Relaxed structures from a DFT study of Ru(C2H5)(CO) adsorbed on Ru(10-15)

They can include metastable forms and reference structures, such as a clean host or a free molecule. Learned potentials proposed many of the starting structures, and made any amorphous part.

A slab (C3H5ORu81), relaxed in rev-vdW-DF2 with the first 40 atoms held:
90
Lattice="12.5651 0 0 -1.1695 10.7792 0 0 0 25" pbc="T T F"
Ru 6.883 0.747 6
Ru 6.591 3.442 6
Ru 6.299 6.136 6
Ru 6.006 8.831 6
Ru 0.308 0.034 6.134
Ru 0.016 2.728 6.134
Ru -0.276 5.423 6.134
Ru -0.569 8.118 6.134
Ru 4.544 1.856 6.803
Ru 4.252 4.551 6.803
Ru 3.96 7.246 6.803
Ru 3.667 9.941 6.803
Ru 10.535 1.143 6.937
Ru 10.242 3.838 6.937
Ru 9.95 6.533 6.937
Ru 9.657 9.227 6.937
Ru 2.498 0.271 7.607
Ru 2.205 2.966 7.607
Ru 1.913 5.661 7.607
Ru 1.621 8.355 7.607
Ru 8.196 2.252 7.741
Ru 7.903 4.947 7.741
Ru 7.611 7.642 7.741
Ru 7.318 10.337 7.741
Ru 0.159 1.381 8.411
Ru -0.134 4.075 8.411
Ru -0.426 6.77 8.411
Ru -0.718 9.465 8.411
Ru 6.149 0.667 8.544
Ru 5.857 3.362 8.544
Ru 5.564 6.057 8.544
Ru 5.272 8.752 8.544
Ru 10.385 2.49 9.214
Ru 10.092 5.185 9.214
Ru 9.8 7.88 9.214
Ru 9.508 10.574 9.214
Ru 3.81 1.777 9.348
Ru 3.518 4.471 9.348
Ru 3.225 7.166 9.348
Ru 2.933 9.861 9.348
Ru 8.35 0.905 10.008
Ru 8.046 3.6 10.005
Ru 7.75 6.294 9.991
Ru 7.459 8.989 10
Ru 1.77 0.194 10.113
Ru 1.478 2.883 10.117
Ru 1.179 5.582 10.124
Ru 0.887 8.275 10.121
Ru 6.001 2.008 10.802
Ru 5.71 4.715 10.802
Ru 5.422 7.398 10.802
Ru 5.121 10.104 10.803
Ru 11.682 3.991 10.939
Ru 11.395 6.686 10.933
Ru 11.109 9.383 10.927
Ru 11.97 1.302 10.954
Ru 3.925 0.426 11.645
Ru 3.338 5.816 11.635
Ru 9.622 2.416 11.737
Ru 3.638 3.126 11.652
Ru 9.066 7.87 11.726
Ru 3.049 8.505 11.658
Ru 8.755 10.478 11.718
Ru 9.36 5.034 11.756
Ru 1.575 1.534 12.328
Ru 1.309 4.214 12.332
Ru 0.978 6.929 12.338
Ru 0.727 9.637 12.326
Ru 7.559 0.82 12.47
Ru 7.244 3.488 12.478
Ru 6.658 8.929 12.475
Ru 6.98 6.208 12.608
Ru 11.901 2.681 13.098
Ru 11.566 5.32 13.101
Ru 11.306 8.066 13.137
Ru 11.008 10.736 13.117
Ru 5.308 1.933 13.232
Ru 4.99 4.608 13.241
Ru 4.69 7.351 13.237
Ru 4.433 10.03 13.233
Ru 9.299 6.533 13.792
C 7.444 6.353 14.609
H 9.229 9.76 14.998
C 10.66 8.104 15.163
H 10.968 10.289 15.182
C 10.19 9.518 15.479
H 9.873 7.373 15.558
O 6.926 6.334 15.679
H 11.565 7.821 15.725
H 10.081 9.709 16.562

A slab (C3H5ORu81), relaxed in rev-vdW-DF2 with the first 40 atoms held:
90
Lattice="12.5651 0 0 -1.1695 10.7792 0 0 0 25" pbc="T T F"
Ru 6.883 0.747 6
Ru 6.591 3.442 6
Ru 6.299 6.136 6
Ru 6.006 8.831 6
Ru 0.308 0.034 6.134
Ru 0.016 2.728 6.134
Ru -0.276 5.423 6.134
Ru -0.569 8.118 6.134
Ru 4.544 1.856 6.803
Ru 4.252 4.551 6.803
Ru 3.96 7.246 6.803
Ru 3.667 9.941 6.803
Ru 10.535 1.143 6.937
Ru 10.242 3.838 6.937
Ru 9.95 6.533 6.937
Ru 9.657 9.227 6.937
Ru 2.498 0.271 7.607
Ru 2.205 2.966 7.607
Ru 1.913 5.661 7.607
Ru 1.621 8.355 7.607
Ru 8.196 2.252 7.741
Ru 7.903 4.947 7.741
Ru 7.611 7.642 7.741
Ru 7.318 10.337 7.741
Ru 0.159 1.381 8.411
Ru -0.134 4.075 8.411
Ru -0.426 6.77 8.411
Ru -0.718 9.465 8.411
Ru 6.149 0.667 8.544
Ru 5.857 3.362 8.544
Ru 5.564 6.057 8.544
Ru 5.272 8.752 8.544
Ru 10.385 2.49 9.214
Ru 10.092 5.185 9.214
Ru 9.8 7.88 9.214
Ru 9.508 10.574 9.214
Ru 3.81 1.777 9.348
Ru 3.518 4.471 9.348
Ru 3.225 7.166 9.348
Ru 2.933 9.861 9.348
Ru 8.353 0.906 10.011
Ru 8.049 3.601 10.008
Ru 7.749 6.295 9.989
Ru 7.465 8.989 10.009
Ru 1.772 0.191 10.114
Ru 1.479 2.886 10.115
Ru 1.177 5.581 10.124
Ru 0.885 8.274 10.121
Ru 6.002 2.01 10.802
Ru 5.712 4.713 10.799
Ru 5.417 7.4 10.8
Ru 5.125 10.106 10.8
Ru 11.961 1.298 10.943
Ru 11.686 3.986 10.94
Ru 11.41 6.691 10.928
Ru 11.1 9.393 10.938
Ru 3.927 0.428 11.639
Ru 3.636 3.12 11.644
Ru 3.335 5.813 11.632
Ru 9.625 2.42 11.737
Ru 9.344 5.049 11.748
Ru 9.041 7.853 11.748
Ru 3.043 8.511 11.653
Ru 8.75 10.479 11.738
Ru 1.572 1.534 12.321
Ru 1.305 4.208 12.329
Ru 1.028 6.928 12.315
Ru 0.722 9.639 12.324
Ru 7.552 0.821 12.473
Ru 7.241 3.485 12.48
Ru 6.65 8.931 12.478
Ru 6.956 6.209 12.628
Ru 11.911 2.643 13.09
Ru 11.549 5.335 13.114
Ru 11.256 8.047 13.113
Ru 11.033 10.751 13.089
Ru 5.302 1.934 13.232
Ru 4.971 4.591 13.236
Ru 4.668 7.363 13.236
Ru 4.424 10.029 13.231
Ru 9.319 6.465 13.827
C 7.301 6.24 14.548
H -0.626 5.856 14.99
C 11.115 6.668 14.998
H -0.806 7.63 14.975
O 7.022 6.205 15.7
C 10.479 6.619 16.403
H 9.761 7.441 16.543
H 9.953 5.668 16.57
H 11.252 6.715 17.184

A slab (C3H5ORu81), relaxed in rev-vdW-DF2 with the first 40 atoms held:
90
Lattice="12.5651 0 0 -1.1695 10.7792 0 0 0 25" pbc="T T F"
Ru 6.883 0.747 6
Ru 6.591 3.442 6
Ru 6.299 6.136 6
Ru 6.006 8.831 6
Ru 0.308 0.034 6.134
Ru 0.016 2.728 6.134
Ru -0.276 5.423 6.134
Ru -0.569 8.118 6.134
Ru 4.544 1.856 6.803
Ru 4.252 4.551 6.803
Ru 3.96 7.246 6.803
Ru 3.667 9.941 6.803
Ru 10.535 1.143 6.937
Ru 10.242 3.838 6.937
Ru 9.95 6.533 6.937
Ru 9.657 9.227 6.937
Ru 2.498 0.271 7.607
Ru 2.205 2.966 7.607
Ru 1.913 5.661 7.607
Ru 1.621 8.355 7.607
Ru 8.196 2.252 7.741
Ru 7.903 4.947 7.741
Ru 7.611 7.642 7.741
Ru 7.318 10.337 7.741
Ru 0.159 1.381 8.411
Ru -0.134 4.075 8.411
Ru -0.426 6.77 8.411
Ru -0.718 9.465 8.411
Ru 6.149 0.667 8.544
Ru 5.857 3.362 8.544
Ru 5.564 6.057 8.544
Ru 5.272 8.752 8.544
Ru 10.385 2.49 9.214
Ru 10.092 5.185 9.214
Ru 9.8 7.88 9.214
Ru 9.508 10.574 9.214
Ru 3.81 1.777 9.348
Ru 3.518 4.471 9.348
Ru 3.225 7.166 9.348
Ru 2.933 9.861 9.348
Ru 8.333 0.906 9.988
Ru 8.05 3.599 10.011
Ru 7.768 6.297 10.011
Ru 7.464 8.989 10.008
Ru 1.761 0.193 10.125
Ru 1.47 2.885 10.122
Ru 1.186 5.581 10.113
Ru 0.894 8.277 10.114
Ru 6.002 2.011 10.8
Ru 5.709 4.717 10.8
Ru 5.417 7.401 10.802
Ru 5.126 10.104 10.8
Ru 11.993 1.298 10.933
Ru 11.686 3.996 10.944
Ru 11.377 6.686 10.943
Ru 11.104 9.377 10.935
Ru 3.919 0.426 11.634
Ru 3.342 5.819 11.639
Ru 3.052 8.51 11.645
Ru 3.627 3.119 11.652
Ru 9.332 5.09 11.74
Ru 9.042 7.811 11.736
Ru 8.761 10.44 11.738
Ru 9.62 2.464 11.751
Ru 1.601 1.537 12.321
Ru 1.314 4.253 12.324
Ru 0.989 6.926 12.319
Ru 0.724 9.597 12.328
Ru 7.234 3.545 12.477
Ru 6.968 6.212 12.472
Ru 6.657 8.877 12.48
Ru 7.543 0.825 12.633
Ru 11.842 2.663 13.108
Ru 11.617 5.367 13.085
Ru 11.329 8.032 13.088
Ru 10.966 10.722 13.126
Ru 5.252 1.974 13.238
Ru 5.008 4.64 13.231
Ru 4.719 7.324 13.233
Ru 4.388 9.982 13.237
Ru 9.905 1.038 13.82
C 7.879 0.908 14.555
H 12.482 0.172 15.031
H -0.033 2.902 15.012
C 11.561 0.86 15.183
O 7.607 0.935 15.709
C 12.069 2.18 15.758
H 10.97 0.291 15.93
H 11.265 2.729 16.266
H 0.34 2.035 16.466

A slab (C3H5ORu81), relaxed in rev-vdW-DF2 with the first 40 atoms held:
90
Lattice="12.5651 0 0 -1.1695 10.7792 0 0 0 25" pbc="T T F"
Ru 6.883 0.747 6
Ru 6.591 3.442 6
Ru 6.299 6.136 6
Ru 6.006 8.831 6
Ru 0.308 0.034 6.134
Ru 0.016 2.728 6.134
Ru -0.276 5.423 6.134
Ru -0.569 8.118 6.134
Ru 4.544 1.856 6.803
Ru 4.252 4.551 6.803
Ru 3.96 7.246 6.803
Ru 3.667 9.941 6.803
Ru 10.535 1.143 6.937
Ru 10.242 3.838 6.937
Ru 9.95 6.533 6.937
Ru 9.657 9.227 6.937
Ru 2.498 0.271 7.607
Ru 2.205 2.966 7.607
Ru 1.913 5.661 7.607
Ru 1.621 8.355 7.607
Ru 8.196 2.252 7.741
Ru 7.903 4.947 7.741
Ru 7.611 7.642 7.741
Ru 7.318 10.337 7.741
Ru 0.159 1.381 8.411
Ru -0.134 4.075 8.411
Ru -0.426 6.77 8.411
Ru -0.718 9.465 8.411
Ru 6.149 0.667 8.544
Ru 5.857 3.362 8.544
Ru 5.564 6.057 8.544
Ru 5.272 8.752 8.544
Ru 10.385 2.49 9.214
Ru 10.092 5.185 9.214
Ru 9.8 7.88 9.214
Ru 9.508 10.574 9.214
Ru 3.81 1.777 9.348
Ru 3.518 4.471 9.348
Ru 3.225 7.166 9.348
Ru 2.933 9.861 9.348
Ru 8.34 0.903 10.006
Ru 8.04 3.601 9.988
Ru 7.753 6.298 10.005
Ru 7.473 8.992 10.009
Ru 1.771 0.189 10.114
Ru 1.47 2.885 10.123
Ru 1.18 5.578 10.125
Ru 0.895 8.276 10.111
Ru 6.003 2.021 10.802
Ru 5.712 4.705 10.801
Ru 5.415 7.412 10.802
Ru 5.123 10.093 10.802
Ru 11.98 1.301 10.948
Ru 11.689 3.996 10.941
Ru 11.392 6.687 10.942
Ru 11.088 9.382 10.941
Ru 3.929 0.43 11.649
Ru 3.63 3.122 11.636
Ru 3.05 8.509 11.643
Ru 9.636 2.351 11.732
Ru 9.332 5.173 11.732
Ru 3.34 5.811 11.654
Ru 9.038 7.797 11.74
Ru 8.748 10.495 11.737
Ru 1.612 1.504 12.327
Ru 1.289 4.234 12.328
Ru 1.016 6.941 12.327
Ru 0.695 9.615 12.321
Ru 7.539 0.793 12.476
Ru 6.948 6.237 12.474
Ru 6.676 8.906 12.474
Ru 7.267 3.518 12.611
Ru 11.852 2.633 13.133
Ru 11.557 5.357 13.094
Ru 11.318 8.035 13.087
Ru 11.032 10.726 13.087
Ru 5.276 1.907 13.239
Ru 4.974 4.661 13.24
Ru 4.72 7.334 13.233
Ru 4.428 10.019 13.233
Ru 9.592 3.728 13.798
C 7.682 3.594 14.606
H 12.278 2.364 15.059
H -0.014 4.069 15.618
C 10.438 3.479 15.72
O 7.179 3.59 15.679
C 11.919 3.184 15.779
H 9.843 2.645 16.13
H 10.178 4.396 16.277
H 12.23 2.717 16.733
